Relaxed structures: F-43m ZnSe(110) on Pnma LaScO3(001)

2 cells of ZnSe(110) on 1 of LaScO3(001), with [001] along [100]; the film is strained by +2.5% and +1.2% in the plane and −1.3% along its normal. The learned potential PET-MAD placed the film on the substrate, for up to three pairs of terminations. DFT then relaxed up to 6 Å on each side of the interface, with the rest of the substrate held and the rest of the film rigid, and the same atoms of each slab alone.

The interface (14 La, 42 O, 14 Sc, 20 Se and 20 Zn atoms), relaxed in r2SCAN+rVV10:
110
Lattice="5.7861 0 0 0 8.0829 0 0 0 51.2" pbc="T T F"
O 2.027 0.126 6.583
O 2.025 3.919 6.58
O 0.11 6.065 7.024
La 2.761 6.067 7.323
La 3.05 2.028 7.396
Sc 0.2 4.091 7.48
Sc 0.201 8.038 7.482
O 5.535 2.023 7.622
O 4.121 4.442 8.589
O 4.125 7.679 8.592
O 1.122 4.363 9.215
O 1.125 7.756 9.212
O 2.673 2.022 9.693
La 5.508 6.062 10.166
La 0.252 2.023 10.316
Sc 2.917 4.045 10.252
Sc 2.918 8.081 10.252
O 3.098 6.063 10.811
O 4.594 0.462 11.426
O 4.593 3.58 11.426
O 1.713 0.427 11.926
O 1.713 3.614 11.926
O 0.188 6.062 12.519
La 3.147 2.021 13.021
Sc 0 0 13.083
Sc 0 4.041 13.083
La 2.639 6.062 13.145
O 5.598 2.021 13.647
O 4.073 4.469 14.24
O 4.073 7.655 14.24
O 1.18 4.469 14.763
O 1.18 7.655 14.763
O 2.705 2.021 15.355
Sc 2.893 0 15.919
Sc 2.893 4.041 15.919
La 5.532 6.062 15.857
La 0.254 2.021 15.981
O 3.081 6.062 16.483
O 4.606 0.427 17.076
O 4.606 3.614 17.076
O 1.713 0.427 17.599
O 1.713 3.614 17.599
O 0.188 6.062 18.191
La 3.147 2.021 18.693
Sc 0 0 18.755
Sc 0 4.041 18.755
La 2.639 6.062 18.818
O 5.598 2.021 19.32
O 4.073 4.469 19.912
O 4.073 7.655 19.912
O 1.205 4.44 20.426
O 1.196 7.684 20.442
O 2.73 2.012 21.042
La 5.523 6.051 21.489
Sc 2.901 0.006 21.625
La 0.296 2.016 21.618
Sc 2.903 4.023 21.607
O 3.062 6.052 22.159
O 4.705 0.306 22.642
O 4.738 3.733 22.554
O 1.727 3.549 23.334
O 1.778 0.452 23.376
O 0.266 6.051 23.892
Sc 5.636 4.053 24.3
Sc 5.711 8.082 24.304
La 2.69 6.026 24.504
La 2.954 2.099 24.728
O 5.404 2.016 24.891
O 3.869 4.231 25.221
O 4.201 7.49 25.527
Se 1.307 0.197 26.89
Zn 5.7 2.221 26.855
Se 0.999 4.451 26.878
Zn 5.229 6.573 26.893
Se 4.029 2.255 28.676
Zn 2.588 4.274 28.719
Zn 2.659 0.213 28.893
Se 3.994 6.272 28.918
Zn 5.464 2.268 30.712
Se 1.158 4.238 30.741
Se 1.11 0.249 30.779
Zn 5.561 6.261 30.79
Zn 2.608 0.221 32.717
Se 4.033 2.242 32.717
Zn 2.608 4.263 32.717
Se 4.033 6.283 32.717
Se 1.14 0.221 34.687
Zn 5.501 2.242 34.687
Se 1.14 4.262 34.687
Zn 5.501 6.283 34.687
Zn 2.608 0.221 36.657
Se 4.033 2.242 36.656
Zn 2.608 4.263 36.657
Se 4.033 6.283 36.656
Se 1.14 0.221 38.626
Zn 5.501 2.242 38.626
Se 1.14 4.262 38.626
Zn 5.501 6.283 38.626
Zn 2.617 0.227 40.572
Se 4.047 2.247 40.607
Zn 2.617 4.269 40.572
Se 4.047 6.288 40.607
Se 1.136 0.23 42.551
Zn 5.496 2.252 42.631
Se 1.136 4.271 42.551
Zn 5.496 6.293 42.631
Zn 3.023 0.231 44.036
Zn 3.023 4.273 44.036
Se 4.139 2.252 44.652
Se 4.139 6.293 44.652

The strained slab of F-43m ZnSe(110) alone (20 Se and 20 Zn atoms), relaxed in r2SCAN+rVV10:
40
Lattice="5.7861 0 0 0 8.0829 0 0 0 32" pbc="T T F"
Se 1.237 0.208 7.02
Se 1.237 4.25 7.02
Zn 0.123 2.229 7.636
Zn 0.121 6.27 7.636
Zn 2.594 0.207 9.041
Zn 2.594 4.248 9.04
Se 4.02 2.227 9.121
Se 4.02 6.268 9.121
Se 1.146 0.203 11.065
Zn 5.502 2.224 11.099
Se 1.146 4.244 11.065
Zn 5.502 6.266 11.1
Zn 2.598 0.197 13.046
Se 4.023 2.218 13.045
Zn 2.598 4.239 13.046
Se 4.023 6.259 13.045
Se 1.129 0.197 15.015
Zn 5.491 2.218 15.015
Se 1.129 4.239 15.015
Zn 5.491 6.26 15.015
Zn 2.598 0.197 16.985
Se 4.023 2.218 16.985
Zn 2.598 4.239 16.985
Se 4.023 6.259 16.985
Se 1.129 0.197 18.954
Zn 5.491 2.218 18.955
Se 1.129 4.239 18.954
Zn 5.491 6.26 18.955
Zn 2.607 0.203 20.9
Se 4.037 2.223 20.935
Zn 2.607 4.245 20.9
Se 4.037 6.265 20.935
Se 1.125 0.206 22.879
Se 1.125 4.248 22.879
Zn 5.486 2.228 22.96
Zn 5.486 6.269 22.96
Zn 3.012 0.207 24.364
Zn 3.012 4.249 24.364
Se 4.129 2.228 24.98
Se 4.129 6.269 24.98

The interface (14 La, 42 O, 14 Sc, 20 Se and 20 Zn atoms), relaxed in r2SCAN+rVV10:
110
Lattice="5.7861 0 0 0 8.0829 0 0 0 51.84" pbc="T T F"
O 3.635 0.083 6.641
O 1.977 3.937 6.709
O 0.246 6.12 7.152
La 3.037 2.162 7.601
Sc 0.191 4.121 7.627
La 2.69 6.165 7.552
Sc 5.449 8.001 7.6
O 5.593 2.027 7.881
O 4.074 4.418 8.676
O 4.284 7.495 9.085
O 1.315 7.734 9.126
O 1.11 4.314 9.383
O 2.726 2.021 9.911
Sc 2.928 4.052 10.449
La 5.61 6.052 10.386
La 0.249 2.026 10.465
Sc 2.899 8.072 10.47
O 3.047 6.041 11.032
O 4.627 3.619 11.579
O 4.588 0.496 11.659
O 1.713 0.427 12.122
O 1.713 3.614 12.122
O 0.188 6.062 12.714
La 3.147 2.021 13.216
Sc 0 0 13.278
Sc 0 4.041 13.278
La 2.639 6.062 13.341
O 5.598 2.021 13.843
O 4.073 4.469 14.435
O 4.073 7.655 14.435
O 1.18 4.469 14.958
O 1.18 7.655 14.958
O 2.705 2.021 15.551
Sc 2.893 0 16.115
Sc 2.893 4.041 16.115
La 5.532 6.062 16.052
La 0.254 2.021 16.177
O 3.081 6.062 16.679
O 4.606 0.427 17.271
O 4.606 3.614 17.271
O 1.713 0.427 17.794
O 1.713 3.614 17.794
O 0.188 6.062 18.387
La 3.147 2.021 18.889
Sc 0 0 18.951
Sc 0 4.041 18.951
La 2.639 6.062 19.013
O 5.598 2.021 19.515
O 4.073 4.469 20.108
O 4.073 7.655 20.108
O 1.202 7.612 20.556
O 1.145 4.421 20.672
O 2.826 2.06 21.267
Sc 2.884 0.011 21.731
Sc 2.866 4.056 21.772
La 5.539 6.085 21.772
La 0.112 2.061 21.892
O 3.003 6.071 22.258
O 4.54 0.269 22.994
O 4.625 3.828 22.98
O 1.512 0.566 23.139
O 1.746 3.786 23.637
O 5.672 6.112 24.256
Sc 0.325 0.048 24.57
La 3.151 1.978 24.57
La 3.05 5.893 24.578
Sc 5.744 3.985 24.742
O 5.508 1.945 24.782
O 2.488 7.957 25.442
O 3.94 4.078 25.766
Se 1.28 5.773 27.33
Se 1.444 2.097 27.415
Zn 2.442 7.955 27.438
Zn 3.001 3.994 27.508
Se 4.293 7.979 29.152
Zn 5.739 1.937 29.326
Zn 5.726 5.959 29.362
Se 4.358 3.95 29.46
Zn 2.91 7.996 31.224
Se 1.424 1.891 31.292
Zn 2.782 3.939 31.324
Se 1.44 6.002 31.289
Zn 5.74 1.927 33.246
Se 4.315 3.947 33.246
Zn 5.74 5.968 33.246
Se 4.315 7.989 33.246
Se 1.422 1.927 35.215
Zn 2.847 3.948 35.216
Se 1.422 5.968 35.215
Zn 2.847 7.989 35.216
Zn 5.74 1.927 37.186
Se 4.315 3.947 37.185
Zn 5.74 5.968 37.186
Se 4.315 7.989 37.185
Se 1.422 1.927 39.155
Zn 2.847 3.948 39.155
Se 1.422 5.968 39.155
Zn 2.847 7.989 39.155
Zn 5.731 1.933 41.101
Se 4.301 3.953 41.136
Zn 5.731 5.974 41.101
Se 4.301 7.994 41.136
Se 1.426 1.936 43.08
Se 1.426 5.977 43.08
Zn 2.852 3.957 43.16
Zn 2.852 7.999 43.16
Zn 5.326 1.937 44.564
Zn 5.326 5.978 44.564
Se 4.209 3.957 45.181
Se 4.209 7.999 45.181
